Relaxed structures from a DFT study of C on As's site at the As core of the 30° Shockley partial in GaAs (F-43m)

They can include metastable forms and reference structures, such as a clean host or a free molecule. Learned potentials proposed many of the starting structures, and made any amorphous part.

The defect in the dipole's cell (As287CGa288), relaxed in r2SCAN:
576
Lattice="21.4436 -19.6645 0.9696 20.3312 19.6645 -0.8532 0 0 16.0337" pbc="T T T"
As 12.495 9.405 -0.36
Ga 28.757 10.298 -0.286
As 17.184 6.114 -0.183
As 24.16 6.134 -0.152
Ga 19.505 6.93 -0.152
Ga 26.468 6.965 -0.205
As 19.486 9.387 -0.165
As 26.455 9.422 -0.21
Ga 14.829 10.213 -0.234
Ga 21.803 10.202 -0.159
As 14.857 12.676 -0.207
Ga 24.12 13.473 -0.152
As 21.912 2.853 -0.071
Ga 17.235 3.655 -0.117
Ga 24.218 3.679 -0.097
As 21.808 12.658 -0.124
Ga 17.19 13.487 -0.135
As 24.157 15.926 -0.076
Ga 22.017 0.398 0.047
As 17.26 15.945 -0.049
Ga 19.594 16.775 -0.024
As 12.921 -0.57 0.146
Ga 15.152 0.354 0.057
Ga 26.857 -2.857 0.237
Ga 12.604 -3.094 0.326
As 29.295 -6.936 0.402
As 31.643 -3.584 0.395
Ga 31.624 -6.067 0.496
Ga 10.735 -5.865 0.47
C 10.732 -3.86 0.462
As 8.467 -6.928 0.596
Ga 6.135 -2.934 0.719
Ga 34.001 -2.805 0.859
As 6.15 -0.451 0.859
Ga 3.922 0.434 0.967
As 41.23 -0.424 1.099
Ga 38.94 0.413 1.161
As 4.23 2.879 1.202
As 34.163 -0.362 1.281
Ga 6.598 3.668 1.266
As 6.643 6.131 1.37
Ga 34.488 3.76 1.503
As 34.523 6.202 1.535
Ga 8.985 6.926 1.558
Ga 11.329 10.253 1.618
As 11.424 2.798 1.684
As 32.19 3 1.675
As 13.687 6.123 1.721
Ga 29.909 7.016 1.669
As 29.892 9.454 1.691
As 9.606 -0.689 1.752
Ga 13.735 3.663 1.798
Ga 27.678 3.687 1.849
As 27.624 6.144 1.789
Ga 16.013 6.939 1.805
As 16 9.399 1.784
As 22.966 9.39 1.84
Ga 18.325 10.21 1.836
Ga 25.277 10.209 1.799
As 25.274 12.657 1.831
As 18.423 2.849 1.91
As 25.381 2.859 1.91
Ga 20.736 3.666 1.92
As 20.677 6.12 1.861
Ga 22.99 6.937 1.851
As 18.342 12.669 1.872
Ga 20.664 13.485 1.89
As 23.214 -0.42 2.048
As 30.042 -0.406 1.954
Ga 25.515 0.404 2.009
As 20.722 15.942 1.975
Ga 23.044 16.767 1.952
Ga 9.764 -3.16 2.107
As 16.256 -0.424 2.114
Ga 11.759 0.376 2.057
Ga 18.554 0.398 2.069
As 18.733 -16.787 2.207
Ga 21.046 -15.958 2.173
As 21.031 -3.686 2.19
Ga 16.335 -2.878 2.192
Ga 23.346 -2.873 2.192
As 21.109 -13.503 2.252
Ga 16.497 -12.662 2.311
Ga 23.431 -12.686 2.262
As 16.499 -10.214 2.335
As 23.451 -10.229 2.291
Ga 18.808 -9.404 2.292
Ga 25.777 -9.417 2.334
As 18.783 -6.952 2.274
As 25.767 -6.958 2.307
Ga 21.094 -6.14 2.258
As 14.032 -3.708 2.265
As 28.05 -3.678 2.285
Ga 30.372 -2.819 2.321
Ga 11.856 -9.364 2.438
As 11.82 -6.915 2.431
Ga 14.133 -6.148 2.366
Ga 28.093 -6.135 2.379
Ga 32.168 0.659 2.378
As 30.45 -10.26 2.485
As 32.794 -6.933 2.536
Ga 7.244 -6.182 2.589
As 7.372 -3.751 2.624
Ga 7.528 0.368 2.739
Ga 35.136 -6.149 2.756
As 35.194 -3.689 2.843
Ga 37.551 -2.889 2.933
As 2.84 -0.429 2.973
Ga 0.558 0.418 3.036
As 37.791 -0.433 3.147
Ga 35.507 0.373 3.248
As 7.809 2.799 3.256
As 35.616 2.863 3.459
Ga 10.173 3.579 3.608
As 10.165 6.068 3.595
Ga 33.371 7.023 3.551
As 12.495 9.404 3.649
Ga 31.084 3.857 3.688
As 31.048 6.272 3.677
Ga 12.492 6.927 3.699
Ga 28.738 10.241 3.716
As 14.921 2.847 3.847
As 28.841 2.866 3.841
As 17.188 6.122 3.826
Ga 26.464 6.954 3.799
As 19.492 9.394 3.842
As 26.435 9.403 3.795
Ga 14.827 10.219 3.775
Ga 21.811 10.211 3.847
As 14.849 12.684 3.805
Ga 24.143 13.489 3.848
As 21.911 2.851 3.934
Ga 17.245 3.665 3.895
Ga 24.215 3.671 3.909
As 24.158 6.125 3.853
Ga 19.509 6.937 3.857
As 21.826 12.669 3.881
Ga 17.181 13.488 3.879
As 24.227 15.948 3.911
Ga 22.05 0.398 4.042
Ga 28.912 0.385 3.979
As 17.241 15.946 3.973
Ga 19.572 16.773 3.991
As 19.754 -0.421 4.062
As 26.625 -0.42 4.057
Ga 15.039 0.399 4.091
As 22.19 -16.784 4.172
Ga 17.579 -15.96 4.227
Ga 24.522 -15.957 4.181
As 17.536 -3.689 4.198
As 24.525 -3.692 4.22
Ga 19.846 -2.875 4.176
As 12.724 -0.452 4.193
As 17.639 -13.502 4.299
As 24.588 -13.501 4.269
Ga 19.951 -12.683 4.264
Ga 26.923 -12.691 4.331
As 19.965 -10.226 4.293
Ga 22.282 -9.411 4.291
As 15.321 -6.962 4.342
As 22.263 -6.956 4.271
Ga 17.62 -6.14 4.278
Ga 24.584 -6.146 4.296
Ga 12.931 -2.91 4.299
Ga 26.844 -2.866 4.254
As 13.031 -10.201 4.414
As 26.953 -10.227 4.352
Ga 15.342 -9.405 4.351
As 29.299 -6.933 4.41
As 10.625 -3.664 4.411
As 31.66 -3.581 4.4
Ga 29.287 -9.408 4.461
Ga 10.688 -6.13 4.473
Ga 31.63 -6.065 4.501
As 8.391 -6.982 4.589
Ga 6.241 -2.918 4.673
As 6.43 -0.448 4.812
Ga 34.043 -2.842 4.854
Ga 4.107 0.408 4.932
Ga 32.254 0.655 4.862
As 41.158 -0.425 5.128
Ga 38.87 0.417 5.204
As 4.259 2.867 5.199
As 34.38 -0.426 5.278
Ga 6.611 3.665 5.252
As 6.652 6.131 5.364
Ga 34.507 3.769 5.478
As 34.528 6.211 5.537
As 32.227 2.981 5.638
Ga 8.991 6.928 5.558
Ga 11.33 10.256 5.625
As 11.386 2.781 5.715
As 13.677 6.112 5.735
Ga 29.902 7.014 5.709
As 29.889 9.448 5.712
Ga 13.721 3.646 5.816
Ga 27.668 3.686 5.828
As 27.616 6.141 5.798
Ga 16.008 6.934 5.813
As 15.999 9.395 5.789
As 22.962 9.388 5.849
Ga 18.327 10.208 5.843
Ga 25.272 10.199 5.811
As 25.265 12.648 5.844
As 30.241 -0.348 5.949
As 18.434 2.855 5.917
As 25.372 2.855 5.92
Ga 20.744 3.668 5.928
As 20.68 6.122 5.868
Ga 22.992 6.935 5.857
As 18.348 12.667 5.876
Ga 20.671 13.486 5.891
Ga 23.067 16.777 5.935
Ga 18.585 0.403 6.043
Ga 25.477 0.401 6.047
As 20.741 15.944 5.966
As 16.296 -0.424 6.062
As 23.185 -0.424 6.075
As 18.718 -16.784 6.22
Ga 21.036 -15.955 6.184
As 21.021 -3.687 6.199
Ga 16.4 -2.878 6.211
Ga 23.336 -2.876 6.202
As 21.103 -13.5 6.262
Ga 16.502 -12.662 6.318
Ga 23.425 -12.678 6.271
As 16.499 -10.214 6.347
As 23.451 -10.221 6.299
Ga 18.807 -9.402 6.302
Ga 25.779 -9.409 6.344
As 18.782 -6.95 6.287
As 25.775 -6.948 6.315
Ga 14.158 -6.162 6.349
Ga 21.093 -6.14 6.27
As 14.113 -3.711 6.291
As 28.072 -3.658 6.29
Ga 30.399 -2.782 6.319
Ga 11.631 0.374 6.266
Ga 11.876 -9.432 6.44
As 11.861 -6.996 6.435
Ga 28.104 -6.121 6.385
As 30.453 -10.259 6.491
As 32.791 -6.931 6.547
Ga 7.242 -6.217 6.623
Ga 9.538 -3.016 6.577
As 7.239 -3.777 6.703
Ga 35.132 -6.146 6.776
As 35.18 -3.685 6.879
As 2.883 -0.419 6.91
Ga 7.364 0.427 6.942
Ga 37.533 -2.875 6.956
Ga 0.592 0.419 6.99
As 37.707 -0.413 7.204
As 9.525 -0.626 7.251
Ga 35.41 0.454 7.338
As 7.765 2.849 7.287
As 35.596 2.915 7.48
Ga 10.154 3.599 7.634
As 10.157 6.081 7.606
Ga 33.37 7.003 7.568
Ga 31.084 3.735 7.676
As 31.068 6.186 7.678
Ga 12.49 6.933 7.709
As 12.496 9.408 7.657
Ga 28.727 10.228 7.73
As 28.812 2.887 7.84
As 17.194 6.132 7.834
Ga 26.456 6.94 7.811
As 26.428 9.39 7.806
Ga 14.831 10.216 7.783
As 14.859 12.679 7.81
Ga 28.996 0.442 7.913
As 14.945 2.85 7.854
As 21.909 2.85 7.946
Ga 17.257 3.679 7.9
Ga 24.215 3.67 7.92
As 24.15 6.122 7.865
Ga 19.514 6.94 7.865
As 19.49 9.395 7.852
Ga 21.808 10.207 7.857
As 21.813 12.663 7.892
Ga 17.192 13.489 7.881
Ga 24.127 13.476 7.863
As 24.156 15.931 7.938
As 26.695 -0.409 8.034
As 17.268 15.947 7.968
Ga 19.606 16.776 7.994
As 19.717 -0.418 8.084
Ga 15.21 0.408 8.074
Ga 22.019 0.396 8.064
As 22.199 -16.785 8.17
Ga 17.578 -15.954 8.244
Ga 24.53 -15.959 8.178
As 17.553 -3.686 8.232
As 24.529 -3.685 8.227
Ga 19.857 -2.871 8.198
As 12.967 -0.46 8.163
As 17.637 -13.498 8.312
As 24.592 -13.502 8.268
Ga 19.949 -12.68 8.275
Ga 26.928 -12.699 8.332
As 19.965 -10.223 8.303
Ga 22.283 -9.409 8.301
As 22.268 -6.953 8.28
Ga 17.615 -6.14 8.292
Ga 24.589 -6.141 8.303
Ga 12.986 -2.923 8.312
Ga 26.852 -2.858 8.254
As 13.025 -10.215 8.448
As 26.954 -10.233 8.357
Ga 15.336 -9.409 8.363
As 15.311 -6.96 8.355
As 29.295 -6.935 8.419
As 31.643 -3.583 8.412
Ga 29.286 -9.411 8.468
Ga 10.734 -6.297 8.487
Ga 31.624 -6.066 8.512
As 10.753 -3.889 8.486
As 8.396 -7.005 8.611
Ga 6.122 -2.903 8.73
Ga 34.001 -2.804 8.876
As 6.152 -0.429 8.873
Ga 3.914 0.438 8.982
As 41.232 -0.423 9.115
Ga 38.941 0.413 9.178
As 4.226 2.882 9.219
As 34.163 -0.361 9.298
Ga 6.589 3.683 9.282
As 6.641 6.142 9.386
Ga 34.486 3.763 9.525
As 34.52 6.207 9.563
Ga 8.986 6.928 9.575
Ga 11.33 10.254 9.635
As 11.428 2.804 9.703
As 32.189 3.001 9.694
As 13.689 6.129 9.739
Ga 29.907 7.004 9.69
As 29.891 9.44 9.713
As 9.59 -0.635 9.784
Ga 13.741 3.67 9.818
As 27.621 6.137 9.808
Ga 16.016 6.944 9.823
As 16.002 9.402 9.801
Ga 25.274 10.203 9.821
As 18.428 2.854 9.929
As 25.379 2.855 9.929
Ga 20.74 3.668 9.939
Ga 27.677 3.681 9.868
As 20.678 6.122 9.879
Ga 22.991 6.936 9.87
As 22.963 9.389 9.858
Ga 18.328 10.213 9.854
As 18.346 12.672 9.889
As 25.27 12.653 9.851
Ga 20.668 13.487 9.908
As 30.042 -0.405 9.972
Ga 25.514 0.402 10.028
As 20.735 15.944 9.996
Ga 23.06 16.77 9.983
As 16.27 -0.419 10.136
As 23.212 -0.422 10.067
Ga 11.768 0.388 10.102
Ga 18.566 0.403 10.089
As 18.733 -16.787 10.224
Ga 21.047 -15.958 10.189
As 21.027 -3.685 10.217
Ga 16.398 -2.874 10.241
Ga 23.343 -2.874 10.213
As 21.109 -13.502 10.268
Ga 16.496 -12.663 10.331
Ga 23.43 -12.686 10.278
As 23.45 -10.228 10.307
Ga 18.807 -9.403 10.311
As 18.785 -6.95 10.296
As 25.767 -6.958 10.324
Ga 21.096 -6.139 10.277
As 14.109 -3.706 10.335
As 28.048 -3.678 10.301
Ga 30.37 -2.819 10.338
As 16.498 -10.215 10.358
Ga 25.776 -9.417 10.35
Ga 14.154 -6.158 10.372
Ga 28.092 -6.135 10.396
Ga 32.169 0.66 10.396
As 30.451 -10.258 10.502
Ga 11.876 -9.43 10.487
As 11.859 -6.992 10.514
Ga 9.577 -3.021 10.463
As 32.795 -6.932 10.553
Ga 7.247 -6.205 10.638
As 7.266 -3.761 10.684
Ga 35.137 -6.148 10.772
Ga 7.508 0.407 10.763
As 35.196 -3.688 10.859
Ga 37.555 -2.889 10.949
As 2.844 -0.427 10.992
Ga 0.559 0.418 11.053
As 37.792 -0.433 11.164
Ga 35.508 0.373 11.265
As 7.801 2.823 11.274
As 35.617 2.863 11.477
Ga 10.175 3.58 11.633
As 10.165 6.069 11.612
Ga 33.371 7.024 11.59
Ga 31.084 3.858 11.708
As 31.049 6.273 11.701
Ga 12.493 6.928 11.719
As 12.495 9.405 11.667
Ga 28.74 10.24 11.737
As 17.187 6.122 11.844
Ga 26.464 6.953 11.817
As 26.436 9.403 11.815
Ga 14.827 10.219 11.793
As 14.849 12.684 11.822
As 14.92 2.846 11.866
As 28.841 2.867 11.861
Ga 17.244 3.664 11.914
Ga 24.215 3.67 11.927
As 24.158 6.125 11.872
Ga 19.509 6.936 11.876
As 19.492 9.394 11.861
Ga 21.812 10.21 11.868
As 21.826 12.669 11.9
Ga 17.182 13.488 11.895
Ga 24.143 13.489 11.874
Ga 28.912 0.385 11.997
As 21.911 2.851 11.953
As 17.243 15.946 11.989
As 24.231 15.947 11.957
Ga 19.575 16.772 12.008
As 19.755 -0.421 12.086
As 26.626 -0.42 12.075
Ga 15.038 0.397 12.11
Ga 22.051 0.398 12.062
As 22.19 -16.784 12.189
Ga 17.58 -15.96 12.245
Ga 24.521 -15.956 12.2
As 24.526 -3.692 12.239
Ga 19.848 -2.875 12.214
As 12.722 -0.454 12.224
As 17.64 -13.502 12.318
As 24.588 -13.5 12.286
Ga 19.951 -12.683 12.281
As 19.965 -10.226 12.311
Ga 22.282 -9.412 12.308
As 22.263 -6.956 12.29
Ga 17.62 -6.139 12.302
Ga 24.585 -6.147 12.314
As 17.539 -3.688 12.261
Ga 12.925 -2.915 12.339
Ga 26.845 -2.866 12.271
Ga 26.922 -12.69 12.352
As 26.953 -10.227 12.37
Ga 15.342 -9.402 12.374
As 15.321 -6.958 12.365
As 29.299 -6.932 12.426
As 31.661 -3.581 12.416
As 13.033 -10.2 12.481
Ga 29.287 -9.407 12.478
Ga 10.69 -6.124 12.515
Ga 31.63 -6.065 12.518
As 8.394 -6.983 12.63
As 10.626 -3.66 12.593
Ga 6.241 -2.911 12.764
As 6.429 -0.443 12.835
Ga 34.043 -2.842 12.869
Ga 32.254 0.655 12.88
Ga 4.105 0.409 12.956
As 41.159 -0.425 13.145
Ga 38.871 0.416 13.221
As 4.257 2.868 13.218
As 34.38 -0.428 13.294
Ga 6.609 3.663 13.283
As 6.652 6.129 13.385
Ga 34.509 3.764 13.499
As 34.532 6.205 13.564
Ga 8.99 6.927 13.577
Ga 11.329 10.255 13.643
As 11.381 2.766 13.733
As 32.228 2.98 13.656
Ga 29.904 7.026 13.73
As 29.89 9.462 13.735
Ga 13.711 3.635 13.836
Ga 27.67 3.692 13.847
As 13.674 6.104 13.753
As 27.619 6.149 13.817
Ga 16.003 6.928 13.832
As 15.997 9.391 13.807
Ga 25.275 10.202 13.833
As 18.428 2.848 13.936
As 25.374 2.858 13.938
Ga 20.739 3.665 13.946
As 20.678 6.119 13.886
Ga 22.991 6.934 13.876
As 22.964 9.387 13.867
Ga 18.324 10.204 13.861
As 25.265 12.648 13.866
As 18.346 12.664 13.893
Ga 20.668 13.484 13.91
As 30.242 -0.348 13.966
As 20.733 15.942 13.989
Ga 23.056 16.774 13.966
As 16.282 -0.432 14.084
As 23.187 -0.423 14.094
Ga 18.574 0.397 14.063
Ga 25.478 0.403 14.065
As 18.719 -16.785 14.237
Ga 21.037 -15.956 14.202
As 21.028 -3.688 14.226
Ga 23.341 -2.875 14.223
As 21.105 -13.5 14.279
Ga 16.503 -12.659 14.337
Ga 23.426 -12.679 14.289
As 23.452 -10.222 14.316
Ga 18.809 -9.403 14.321
As 18.781 -6.951 14.309
As 25.776 -6.949 14.333
Ga 21.093 -6.141 14.289
As 28.074 -3.658 14.306
Ga 16.336 -2.884 14.259
Ga 30.401 -2.782 14.336
Ga 11.616 0.356 14.311
As 16.501 -10.211 14.368
Ga 25.78 -9.41 14.362
Ga 14.137 -6.143 14.359
Ga 28.105 -6.121 14.403
As 14.029 -3.701 14.375
As 30.452 -10.26 14.508
Ga 11.858 -9.366 14.491
As 11.83 -6.917 14.517
As 32.791 -6.932 14.563
Ga 7.236 -6.207 14.671
Ga 35.131 -6.147 14.792
As 7.315 -3.776 14.758
As 35.179 -3.686 14.895
Ga 9.697 -3.155 14.927
As 2.881 -0.421 14.932
Ga 37.531 -2.877 14.971
Ga 0.592 0.418 15.009
Ga 7.38 0.393 14.969
As 37.708 -0.415 15.22
As 9.532 -0.681 15.28
As 7.771 2.826 15.304
Ga 35.411 0.449 15.354
As 35.599 2.909 15.497
Ga 10.153 3.594 15.65
As 10.155 6.077 15.623
Ga 33.367 7.016 15.585
Ga 31.085 3.739 15.692
As 31.069 6.191 15.695
Ga 12.487 6.929 15.726
Ga 28.998 0.444 15.93
As 14.921 2.811 15.872
As 28.813 2.89 15.857
As 19.715 -0.418 16.101
As 26.697 -0.408 16.051
As 22.199 -16.785 16.188
Ga 24.531 -15.96 16.198
As 17.54 -3.688 16.249
As 24.536 -3.685 16.244
Ga 19.846 -2.871 16.213
Ga 17.58 -15.955 16.261
As 17.639 -13.498 16.328
As 24.592 -13.504 16.286
Ga 19.951 -12.681 16.292
As 19.968 -10.225 16.32
Ga 22.285 -9.41 16.318
As 22.27 -6.954 16.297
Ga 17.601 -6.142 16.309
Ga 24.591 -6.141 16.32
Ga 26.929 -12.702 16.353
As 26.954 -10.235 16.376
Ga 15.333 -9.394 16.379
As 15.295 -6.947 16.372
As 13.023 -10.199 16.465
Ga 29.286 -9.412 16.485
